Relaxed structures from a DFT study of CH3CHC(O)CHCHCHCH adsorbed on Ni(111)

They can include metastable forms and reference structures, such as a clean host or a free molecule. Learned potentials proposed many of the starting structures, and made any amorphous part.

A slab (C7H8Ni64O, net moment 38.4 μB), relaxed in rev-vdW-DF2 with the first 32 atoms held:
80
Lattice="9.8909 0 0 -4.9455 8.5658 0 0 0 22.5" pbc="T T F"
Ni 0 0 6
Ni 2.473 0 6
Ni 4.946 0 6
Ni 7.418 0 6
Ni -1.236 2.141 6
Ni 1.236 2.141 6
Ni 3.709 2.141 6
Ni 6.182 2.141 6
Ni -2.473 4.283 6
Ni 0 4.283 6
Ni 2.473 4.283 6
Ni 4.946 4.283 6
Ni -3.709 6.424 6
Ni -1.236 6.424 6
Ni 1.236 6.424 6
Ni 3.709 6.424 6
Ni 0 1.428 8.019
Ni 2.473 1.428 8.019
Ni 4.946 1.428 8.019
Ni 7.418 1.428 8.019
Ni -1.236 3.569 8.019
Ni 1.236 3.569 8.019
Ni 3.709 3.569 8.019
Ni 6.182 3.569 8.019
Ni -2.473 5.71 8.019
Ni 0 5.71 8.019
Ni 2.473 5.71 8.019
Ni 4.946 5.71 8.019
Ni -3.709 7.852 8.019
Ni -1.236 7.852 8.019
Ni 1.236 7.852 8.019
Ni 3.709 7.852 8.019
Ni 1.244 0.706 10.032
Ni 3.717 0.698 10.047
Ni 2.479 2.847 10.009
Ni 0.001 2.851 10.013
Ni 4.956 2.853 10.014
Ni 7.425 2.858 10.015
Ni -1.228 5.014 10.028
Ni 1.246 5.005 10.03
Ni 3.718 4.999 10.015
Ni 6.191 5.012 10.039
Ni -2.468 7.14 10.038
Ni 0.019 7.142 10.05
Ni 4.956 7.14 10.03
Ni 6.189 0.7 10.062
Ni 8.651 0.697 10.062
Ni 2.474 7.151 10.06
Ni -1.224 2.155 12.011
Ni 1.236 2.18 11.999
Ni 3.723 2.192 11.998
Ni 6.193 2.185 11.998
Ni -2.464 4.283 12.013
Ni 0.001 4.258 12.002
Ni 2.499 4.255 12.003
Ni 4.966 4.282 12.022
Ni -1.218 6.393 12.026
Ni 3.729 6.386 11.994
Ni 0.001 0.011 12.064
Ni 4.959 0.049 12.105
Ni 2.476 0.065 12.092
Ni 1.286 6.356 12.077
Ni 6.17 6.398 12.126
Ni 7.447 0.039 12.207
C -3.691 7.715 13.495
C -1.198 7.707 13.827
H -1.103 6.584 13.881
O 1.349 6.499 13.977
H -4.622 8.051 14.012
C 1.301 7.813 14.082
C -2.513 8.254 14.083
C -0.004 8.46 14.099
C 2.532 8.559 14.241
H 3.348 7.882 14.527
H 4.844 0.881 14.563
H 6.737 2.024 14.6
H 2.355 0.524 14.791
H 8.48 1.822 14.815
C 7.508 1.324 14.959
H 7.363 1.179 16.046

A slab (C7H8Ni64O, net moment 38 μB), relaxed in rev-vdW-DF2 with the first 32 atoms held:
80
Lattice="9.8909 0 0 -4.9455 8.5658 0 0 0 22.5" pbc="T T F"
Ni 0 0 6
Ni 2.473 0 6
Ni 4.946 0 6
Ni 7.418 0 6
Ni -1.236 2.141 6
Ni 1.236 2.141 6
Ni 3.709 2.141 6
Ni 6.182 2.141 6
Ni -2.473 4.283 6
Ni 0 4.283 6
Ni 2.473 4.283 6
Ni 4.946 4.283 6
Ni -3.709 6.424 6
Ni -1.236 6.424 6
Ni 1.236 6.424 6
Ni 3.709 6.424 6
Ni 0 1.428 8.019
Ni 2.473 1.428 8.019
Ni 4.946 1.428 8.019
Ni 7.418 1.428 8.019
Ni -1.236 3.569 8.019
Ni 1.236 3.569 8.019
Ni 3.709 3.569 8.019
Ni 6.182 3.569 8.019
Ni -2.473 5.71 8.019
Ni 0 5.71 8.019
Ni 2.473 5.71 8.019
Ni 4.946 5.71 8.019
Ni -3.709 7.852 8.019
Ni -1.236 7.852 8.019
Ni 1.236 7.852 8.019
Ni 3.709 7.852 8.019
Ni 1.242 0.709 10.012
Ni 8.656 0.726 10.029
Ni 2.489 2.844 10.038
Ni 7.422 2.849 10.043
Ni 0.001 2.855 10.021
Ni -1.234 4.994 10.034
Ni 1.229 4.988 10.029
Ni 3.724 4.987 10.025
Ni 6.201 4.978 10.043
Ni -2.466 7.133 10.014
Ni 2.478 7.139 10.017
Ni 4.951 7.134 10.019
Ni 0.009 7.153 10.041
Ni 3.728 0.712 10.058
Ni 6.174 0.717 10.062
Ni 4.946 2.84 10.056
Ni 1.251 2.112 11.991
Ni 2.479 4.294 12.003
Ni 4.934 4.301 12.023
Ni -1.23 6.444 12.003
Ni 1.262 6.406 12.005
Ni 3.72 6.418 12.018
Ni 6.171 6.436 12.014
Ni -2.504 8.539 11.998
Ni 2.522 8.544 11.994
Ni 4.952 8.543 12.019
Ni -1.171 2.108 12.101
Ni 3.656 2.142 12.108
Ni 6.208 2.129 12.082
Ni -2.469 4.339 12.11
Ni 0.029 4.282 12.071
Ni 0.02 8.495 12.201
C -1.207 3.439 13.455
H -0.284 3.862 13.95
O 3.772 1.738 13.974
C 6.169 1.666 14.028
C 6.23 3.098 14.003
C 4.864 0.993 14.061
C 7.471 3.846 14.087
C -0.195 8.135 14.23
H 7.056 1.11 14.346
H 5.314 3.625 14.309
H -1.23 7.827 14.43
H 1.877 7.559 14.668
H -2.406 4.695 14.784
H 0.704 6.238 14.757
C 0.844 7.312 14.956
H 0.749 7.461 16.048

A slab (C7H8Ni64O, net moment 37.6 μB), relaxed in rev-vdW-DF2 with the first 32 atoms held:
80
Lattice="9.8909 0 0 -4.9455 8.5658 0 0 0 22.5" pbc="T T F"
Ni 0 0 6
Ni 2.473 0 6
Ni 4.946 0 6
Ni 7.418 0 6
Ni -1.236 2.141 6
Ni 1.236 2.141 6
Ni 3.709 2.141 6
Ni 6.182 2.141 6
Ni -2.473 4.283 6
Ni 0 4.283 6
Ni 2.473 4.283 6
Ni 4.946 4.283 6
Ni -3.709 6.424 6
Ni -1.236 6.424 6
Ni 1.236 6.424 6
Ni 3.709 6.424 6
Ni 0 1.428 8.019
Ni 2.473 1.428 8.019
Ni 4.946 1.428 8.019
Ni 7.418 1.428 8.019
Ni -1.236 3.569 8.019
Ni 1.236 3.569 8.019
Ni 3.709 3.569 8.019
Ni 6.182 3.569 8.019
Ni -2.473 5.71 8.019
Ni 0 5.71 8.019
Ni 2.473 5.71 8.019
Ni 4.946 5.71 8.019
Ni -3.709 7.852 8.019
Ni -1.236 7.852 8.019
Ni 1.236 7.852 8.019
Ni 3.709 7.852 8.019
Ni 3.707 0.713 10.007
Ni 6.183 0.715 10.006
Ni 8.657 0.713 10.05
Ni 7.42 2.837 10.036
Ni -0.007 2.851 10.035
Ni 2.465 2.86 10.017
Ni 4.942 2.857 10.02
Ni -1.234 4.977 10.042
Ni 1.248 5.012 10.046
Ni 6.204 4.978 10.038
Ni -2.45 7.132 10.014
Ni 0.032 7.121 10.039
Ni 2.484 7.139 10.049
Ni 4.957 7.138 10.03
Ni 1.215 0.699 10.059
Ni 3.734 5.009 10.061
Ni 7.33 0.05 12.029
Ni 1.249 2.136 12.019
Ni 3.651 2.12 12.015
Ni 0.059 4.295 12.014
Ni 2.492 4.268 12.012
Ni -3.622 6.411 11.985
Ni -1.199 6.412 12.013
Ni -2.462 8.552 12.019
Ni -0.06 8.551 11.975
Ni -1.189 2.138 12.103
Ni 6.059 2.121 12.058
Ni -2.399 4.266 12.127
Ni 4.972 4.256 12.082
Ni 3.803 6.383 12.058
Ni -4.906 8.539 12.123
Ni 1.278 6.428 12.21
C 6.287 3.447 13.435
O 4.083 7.578 13.684
C 2.79 7.918 13.909
C 7.332 0.733 13.965
C 8.216 1.897 14.024
C 7.599 3.218 14.003
H 5.578 4.043 14.063
C 1.835 6.819 14.123
H 6.304 0.906 14.301
H 2.38 5.905 14.404
H -0.722 1.792 14.558
H -0.024 7.878 14.631
H -1.867 3.961 14.694
H -0.019 6.151 15.006
C 0.611 7.052 14.991
H 0.911 7.277 16.031

A slab (C7H8Ni64O, net moment 38.6 μB), relaxed in rev-vdW-DF2 with the first 32 atoms held:
80
Lattice="9.8909 0 0 -4.9455 8.5658 0 0 0 22.5" pbc="T T F"
Ni 0 0 6
Ni 2.473 0 6
Ni 4.946 0 6
Ni 7.418 0 6
Ni -1.236 2.141 6
Ni 1.236 2.141 6
Ni 3.709 2.141 6
Ni 6.182 2.141 6
Ni -2.473 4.283 6
Ni 0 4.283 6
Ni 2.473 4.283 6
Ni 4.946 4.283 6
Ni -3.709 6.424 6
Ni -1.236 6.424 6
Ni 1.236 6.424 6
Ni 3.709 6.424 6
Ni 0 1.428 8.019
Ni 2.473 1.428 8.019
Ni 4.946 1.428 8.019
Ni 7.418 1.428 8.019
Ni -1.236 3.569 8.019
Ni 1.236 3.569 8.019
Ni 3.709 3.569 8.019
Ni 6.182 3.569 8.019
Ni -2.473 5.71 8.019
Ni 0 5.71 8.019
Ni 2.473 5.71 8.019
Ni 4.946 5.71 8.019
Ni -3.709 7.852 8.019
Ni -1.236 7.852 8.019
Ni 1.236 7.852 8.019
Ni 3.709 7.852 8.019
Ni 1.247 0.709 10.019
Ni 8.652 0.705 10.028
Ni 2.496 2.839 10.043
Ni 7.414 2.845 10.043
Ni 0.011 2.864 10.033
Ni -1.224 4.994 10.021
Ni 1.244 4.996 10.031
Ni 3.715 4.993 10.011
Ni 6.19 4.995 10.012
Ni -2.448 7.133 10.031
Ni 0.006 7.136 10.038
Ni 2.46 7.13 10.041
Ni 4.955 7.137 10.018
Ni 3.729 0.719 10.057
Ni 6.183 0.721 10.056
Ni 4.947 2.838 10.064
Ni -1.209 2.127 12.009
Ni 1.231 2.125 12.018
Ni 2.502 4.263 11.991
Ni 4.958 4.324 11.993
Ni 7.404 4.284 11.993
Ni -3.709 6.432 12.018
Ni 3.748 6.429 12.005
Ni -2.493 8.538 11.996
Ni -4.934 8.559 12.023
Ni 2.515 8.564 12.026
Ni 6.23 2.187 12.128
Ni 0.004 4.251 12.07
Ni -1.273 6.38 12.098
Ni 1.305 6.39 12.107
Ni 0 8.546 12.063
Ni 3.665 2.166 12.202
C -0.099 5.736 13.454
C 4.566 0.229 14.001
O 5.835 2.265 14.012
H -0.193 4.725 13.951
C 0.83 8.031 13.986
C 4.646 1.692 14.061
C 0.854 6.586 14.087
C 3.447 2.459 14.246
H -1.311 8.316 14.325
H 1.739 8.564 14.302
H 2.567 1.873 14.541
H 4.436 4.368 14.548
H 2.653 4.436 14.623
H 1.571 6.163 14.802
C 3.533 3.826 14.869
H 3.576 3.73 15.971
